Relaxed surfaces of ZnSiGa2P4 (I-42m)

Miller indices refer to the conventional cell with roughly a = 5.4 Å, c = 10.8 Å. A slab's termination, or an adsorbate's site, needn't be the most stable one. Unless it was free, the lattice is the bulk crystal's, which may come from another functional.

A (001) slab with Ga2P4 beyond the crystal's formula (10 Ga, 20 P, 4 Si and 4 Zn atoms, net moment 0.5 μB), relaxed in r2SCAN:
38
Lattice="5.4165 0 0 0 10.833 0 0 0 27.3588" pbc="T T F"
P 3.496 1.924 6.998
P 1.916 3.491 6.998
Ga 5.414 2.708 8.241
Ga 3.01 0.454 8.71
Ga 2.405 4.964 8.708
P 1.246 6.741 9.593
P 4.17 9.514 9.601
P 1.168 1.329 9.781
P 4.243 4.085 9.782
Zn 2.716 8.117 10.867
Zn 2.7 2.71 11.044
Si 0.071 5.486 11.02
Si 5.348 10.765 11.029
P 4.086 1.3 12.333
P 1.322 4.126 12.339
P 4.109 6.756 12.28
P 1.323 9.484 12.272
Ga 5.392 2.728 13.687
Ga 2.735 5.436 13.687
Ga 0.027 8.105 13.672
Ga 2.684 10.813 13.672
P 1.378 1.409 15.026
P 4.03 9.416 15.019
P 4.031 4.057 15.087
P 1.4 6.785 15.079
Si 2.64 2.777 16.33
Si 2.779 8.056 16.339
Zn 5.408 10.831 16.315
Zn 0.007 5.424 16.491
P 3.877 1.379 17.578
P 1.535 9.457 17.576
P 1.462 4.027 17.758
P 3.955 6.8 17.766
Ga 0.302 2.254 18.649
Ga 5.113 8.577 18.651
Ga 2.706 0 19.118
P 0.787 0.784 20.361
P 4.624 10.05 20.361

A (001) slab with Ga2P4 beyond the crystal's formula (6 Ga, 12 P, 2 Si and 2 Zn atoms, net moment 1.9 μB), relaxed in r2SCAN:
22
Lattice="5.4165 0 0 0 5.4165 0 0 0 27.3588" pbc="T T F"
P 1.951 1.951 7.115
P 3.465 3.465 7.115
Ga 2.708 0 8.307
Ga 0 2.708 8.307
P 4.16 1.256 9.702
P 1.256 4.16 9.702
Zn 2.708 2.708 10.931
Si 0 0 11.058
P 1.329 1.329 12.305
P 4.087 4.087 12.305
Ga 2.708 0 13.679
Ga 0 2.708 13.679
P 4.038 1.379 15.054
P 1.379 4.038 15.054
Si 2.708 2.708 16.3
Zn 0 0 16.427
P 1.452 1.452 17.657
P 3.964 3.964 17.657
Ga 2.708 0 19.051
Ga 0 2.708 19.051
P 4.66 0.757 20.244
P 0.757 4.66 20.244

A (001) slab with Ga4P10Zn4 beyond the crystal's formula (8 Ga, 18 P, 2 Si and 6 Zn atoms), relaxed in r2SCAN:
34
Lattice="5.4165 0 0 0 10.833 0 0 0 27.2065" pbc="T T F"
P 2.306 2.391 8.323
Zn 0.595 0.699 8.77
Zn 5.297 5.434 8.995
P 3.76 7.002 9.409
P 1.375 9.44 9.469
P 3.864 1.423 9.596
P 1.393 3.882 9.684
Ga 5.31 8.166 10.794
Ga 2.717 5.512 10.902
Ga 2.651 10.718 10.936
Ga 5.239 2.73 11.041
P 1.208 6.753 12.241
P 1.213 1.278 12.295
P 4.041 9.469 12.327
P 3.974 4.153 12.379
Zn 2.554 2.708 13.603
Si 5.347 5.468 13.6
Zn 2.584 8.125 13.603
Si 5.347 10.781 13.607
P 3.974 1.263 14.827
P 1.213 4.138 14.911
P 4.041 6.78 14.88
P 1.208 9.496 14.966
Ga 5.239 2.687 16.165
Ga 2.651 5.532 16.27
Ga 2.717 10.737 16.305
Ga 5.31 8.084 16.412
P 1.393 1.534 17.523
P 3.864 3.994 17.61
P 1.375 6.81 17.738
P 3.76 9.248 17.798
Zn 5.297 10.816 18.212
Zn 0.595 4.717 18.437
P 2.306 3.025 18.884

A (001) slab with Ga4P10Zn4 beyond the crystal's formula (8 Ga, 18 P, 2 Si and 6 Zn atoms, net moment 2 μB), relaxed in r2SCAN:
34
Lattice="5.4165 0 0 0 10.833 0 0 0 27.2065" pbc="T T F"
P 2.321 2.43 8.3
Zn 0.597 0.782 8.726
Zn 5.3 5.435 8.997
P 3.753 6.992 9.372
P 1.285 9.528 9.538
P 3.868 1.443 9.581
P 1.394 3.893 9.684
Ga 5.278 8.104 10.809
Ga 2.734 5.508 10.891
Ga 5.244 2.742 11.042
Ga 2.679 10.75 10.951
P 1.223 6.748 12.239
P 1.216 1.282 12.29
P 4.051 9.465 12.321
P 3.979 4.159 12.383
Zn 2.561 2.708 13.603
Si 5.359 5.467 13.602
Zn 2.588 8.125 13.603
Si 5.359 10.783 13.604
P 3.979 1.257 14.823
P 1.216 4.134 14.916
P 4.051 6.784 14.885
P 1.223 9.502 14.968
Ga 5.244 2.674 16.164
Ga 2.679 5.5 16.255
Ga 2.734 10.741 16.316
Ga 5.278 8.146 16.398
P 1.394 1.523 17.522
P 3.868 3.974 17.626
P 1.285 6.722 17.669
P 3.753 9.258 17.835
Zn 5.3 10.815 18.209
Zn 0.597 4.635 18.48
P 2.321 2.987 18.906

A (001) slab with P4SiZn beyond the crystal's formula (10 Ga, 24 P, 6 Si and 6 Zn atoms, net moment 2 μB), relaxed in r2SCAN:
46
Lattice="5.4165 0 0 0 10.833 0 0 0 29.9512" pbc="T T F"
Ga 2.708 0 8.1
P 1.258 1.647 8.158
P 4.158 9.186 8.158
P 3.464 4.652 8.503
P 1.953 6.181 8.503
Zn 0 0 9.535
Si 2.54 2.835 9.619
Zn 0 5.416 9.64
Si 2.876 7.998 9.619
P 3.978 1.476 10.823
P 1.438 9.357 10.823
P 1.282 4.005 11.044
P 4.135 6.828 11.044
Ga 2.708 0 12.205
Ga 5.334 2.672 12.35
Ga 2.708 5.416 12.314
Ga 0.083 8.161 12.35
P 1.294 1.281 13.64
P 4.122 9.552 13.64
P 4.071 4.101 13.716
P 1.346 6.732 13.716
Si 0 0 14.97
Zn 2.645 2.708 14.976
Si 0 5.416 14.982
Zn 2.772 8.125 14.976
P 4.071 1.316 16.236
P 1.346 9.517 16.236
P 1.294 4.136 16.311
P 4.122 6.697 16.311
Ga 2.708 0 17.637
Ga 5.334 2.745 17.602
Ga 0.083 8.088 17.602
Ga 2.708 5.416 17.747
P 1.282 1.411 18.908
P 4.135 9.422 18.908
P 3.978 3.94 19.129
P 1.438 6.893 19.129
Zn 0 0 20.311
Si 2.54 2.581 20.333
Si 2.876 8.252 20.333
Zn 0 5.416 20.416
P 3.464 0.765 21.448
P 1.953 10.068 21.448
P 1.258 3.77 21.793
P 4.158 7.063 21.793
Ga 2.708 5.416 21.851

A (001) slab with Ga4P4 beyond the crystal's formula (12 Ga, 20 P, 4 Si and 4 Zn atoms), relaxed in r2SCAN:
40
Lattice="5.4165 0 0 0 10.833 0 0 0 27.3588" pbc="T T F"
P 3.406 1.755 6.962
P 1.811 3.347 6.958
Ga 5.311 2.56 8.24
Ga 2.664 0.108 8.477
Ga 0.84 8.938 8.493
Ga 2.386 4.852 8.595
P 1.291 6.711 9.537
P 4.212 4.061 9.731
P 4.167 9.521 9.659
P 1.176 1.312 9.815
Zn 2.741 8.066 10.917
Zn 2.686 2.705 11.016
Si 0.005 5.481 10.977
Si 5.342 10.821 11.086
P 1.298 4.15 12.29
P 4.103 6.743 12.298
P 1.31 9.481 12.278
P 4.036 1.303 12.357
Ga 5.372 2.748 13.654
Ga 2.714 5.42 13.676
Ga 0.006 8.121 13.683
Ga 2.663 10.793 13.705
P 1.327 1.405 15.002
P 4.018 4.06 15.08
P 1.395 6.798 15.061
P 4.006 9.392 15.069
Zn 5.394 0.004 16.343
Si 2.634 2.72 16.273
Zn 0.033 5.475 16.442
Si 2.713 8.061 16.382
P 3.884 1.396 17.544
P 1.504 9.48 17.628
P 1.459 4.021 17.7
P 3.999 6.83 17.822
Ga 5.095 8.689 18.764
Ga 5.372 2.6 18.882
Ga 3.548 4.604 18.866
Ga 2.603 0.149 19.119
P 0.698 0.953 20.397
P 4.519 10.194 20.4

A (001) slab (4 Ga, 8 P, 2 Si and 2 Zn atoms), relaxed in r2SCAN:
16
Lattice="5.4165 0 0 0 5.4165 0 0 0 24.6141" pbc="T T F"
Ga 0 2.708 8.063
P 3.785 1.271 8.229
P 1.632 4.145 8.229
Zn 0 0 9.578
Si 2.708 2.708 9.642
P 1.39 1.394 10.934
P 4.027 4.022 10.934
Ga 2.708 0 12.303
Ga 0 2.708 12.311
P 4.098 1.314 13.68
P 1.319 4.102 13.68
Si 0 0 14.973
Zn 2.708 2.708 15.036
P 1.076 1.437 16.385
P 4.34 3.98 16.385
Ga 2.708 0 16.551

A (001) slab with Ga2P6 beyond the crystal's formula (10 Ga, 22 P, 4 Si and 4 Zn atoms), relaxed in r2SCAN:
40
Lattice="5.4165 0 0 0 10.833 0 0 0 27.3588" pbc="T T F"
P 3.596 1.923 6.946
P 1.959 3.488 6.945
Ga 0.069 2.706 8.246
P 0.072 8.131 8.283
Ga 3.062 0.353 8.567
Ga 2.491 5.061 8.565
P 1.296 6.857 9.64
P 4.264 9.396 9.645
P 1.296 1.281 9.745
P 4.256 4.129 9.744
Zn 2.778 2.7 11.003
Si 0.069 5.478 11.019
Zn 2.775 8.131 10.961
Si 0.071 10.771 11.034
P 4.164 1.277 12.303
P 1.389 4.132 12.283
P 4.161 6.756 12.309
P 1.403 9.503 12.33
Ga 0.069 2.711 13.641
Ga 2.782 5.421 13.672
Ga 0.074 8.12 13.687
Ga 2.777 10.83 13.718
P 4.111 4.038 15.029
P 1.452 6.785 15.05
P 1.456 1.431 15.056
P 4.097 9.409 15.076
Si 2.78 2.77 16.325
Si 2.778 8.063 16.339
Zn 0.069 0.009 16.355
Zn 0.067 5.41 16.398
P 4.004 1.427 17.613
P 1.547 9.412 17.615
P 1.556 4.145 17.714
P 4.004 6.684 17.719
Ga 0.354 2.356 18.792
Ga 5.199 8.481 18.794
Ga 2.777 0.002 19.113
P 2.78 5.41 19.076
P 0.888 0.785 20.413
P 4.667 10.053 20.414

A (001) slab with P4Si2 beyond the crystal's formula (8 Ga, 20 P, 6 Si and 4 Zn atoms), relaxed in r2SCAN:
38
Lattice="5.4165 0 0 0 10.833 0 0 0 27.2065" pbc="T T F"
P 1.936 0.819 7.068
P 3.481 10.014 7.068
Zn 0 0 8.255
Si 2.498 2.196 8.677
Si 2.918 8.637 8.677
P 1.369 3.975 9.317
P 4.047 6.858 9.317
P 4.194 1.364 9.744
P 1.223 9.469 9.744
Ga 2.708 5.416 10.719
Ga 0.115 2.818 10.973
Ga 5.302 8.015 10.973
Ga 2.708 0 11.056
P 4.099 4.16 12.24
P 1.317 6.673 12.24
P 1.324 1.348 12.375
P 4.092 9.485 12.375
Si 0 0 13.644
Zn 2.803 2.708 13.603
Si 0 5.416 13.563
Zn 2.614 8.125 13.603
P 1.324 4.069 14.831
P 4.092 6.764 14.831
P 4.099 1.257 14.966
P 1.317 9.576 14.966
Ga 0.115 2.599 16.233
Ga 2.708 5.416 16.151
Ga 5.302 8.234 16.233
Ga 2.708 0 16.488
P 4.194 4.053 17.463
P 1.223 6.78 17.463
P 1.369 1.441 17.89
P 4.047 9.392 17.89
Si 2.498 3.22 18.53
Si 2.918 7.613 18.53
Zn 0 5.416 18.951
P 1.936 4.597 20.139
P 3.481 6.236 20.139

A (001) slab with Ga4P4Zn2 beyond the crystal's formula (12 Ga, 20 P, 4 Si and 6 Zn atoms), relaxed in r2SCAN:
42
Lattice="5.4165 0 0 0 10.833 0 0 0 29.9512" pbc="T T F"
Zn 5.285 10.742 7.877
P 3.708 1.491 8.12
P 1.406 9.139 8.117
Ga 2.569 10.708 9.517
Ga 5.409 8.126 9.707
Ga 4.955 2.356 9.83
Ga 3.463 6.324 9.838
P 4.118 4.226 10.939
P 1.288 1.301 10.984
P 1.384 6.711 10.981
P 4.051 9.548 11.032
Zn 2.698 2.757 12.246
Si 5.396 0.001 12.305
Si 0.114 5.366 12.303
Zn 2.727 8.132 12.358
P 4.099 1.342 13.576
P 1.356 4.079 13.645
P 4.19 6.7 13.59
P 1.31 9.537 13.607
Ga 2.71 0.025 14.959
Ga 0.001 2.683 14.992
Ga 2.761 5.427 14.97
Ga 0.053 8.114 14.981
P 4.018 4.005 16.344
P 4.064 9.462 16.306
P 1.39 1.366 16.375
P 1.482 6.841 16.362
Si 2.688 2.707 17.646
Zn 0.019 5.409 17.593
Si 2.823 8.176 17.648
Zn 5.407 10.784 17.705
P 1.343 3.993 18.919
P 3.996 1.407 18.967
P 4.093 6.83 18.97
P 1.41 9.315 19.013
Ga 2.246 0.353 20.121
Ga 0.755 7.217 20.113
Ga 2.701 5.415 20.245
Ga 5.277 2.833 20.435
P 0.999 1.218 21.831
P 4.115 4.402 21.835
Zn 2.577 2.799 22.074
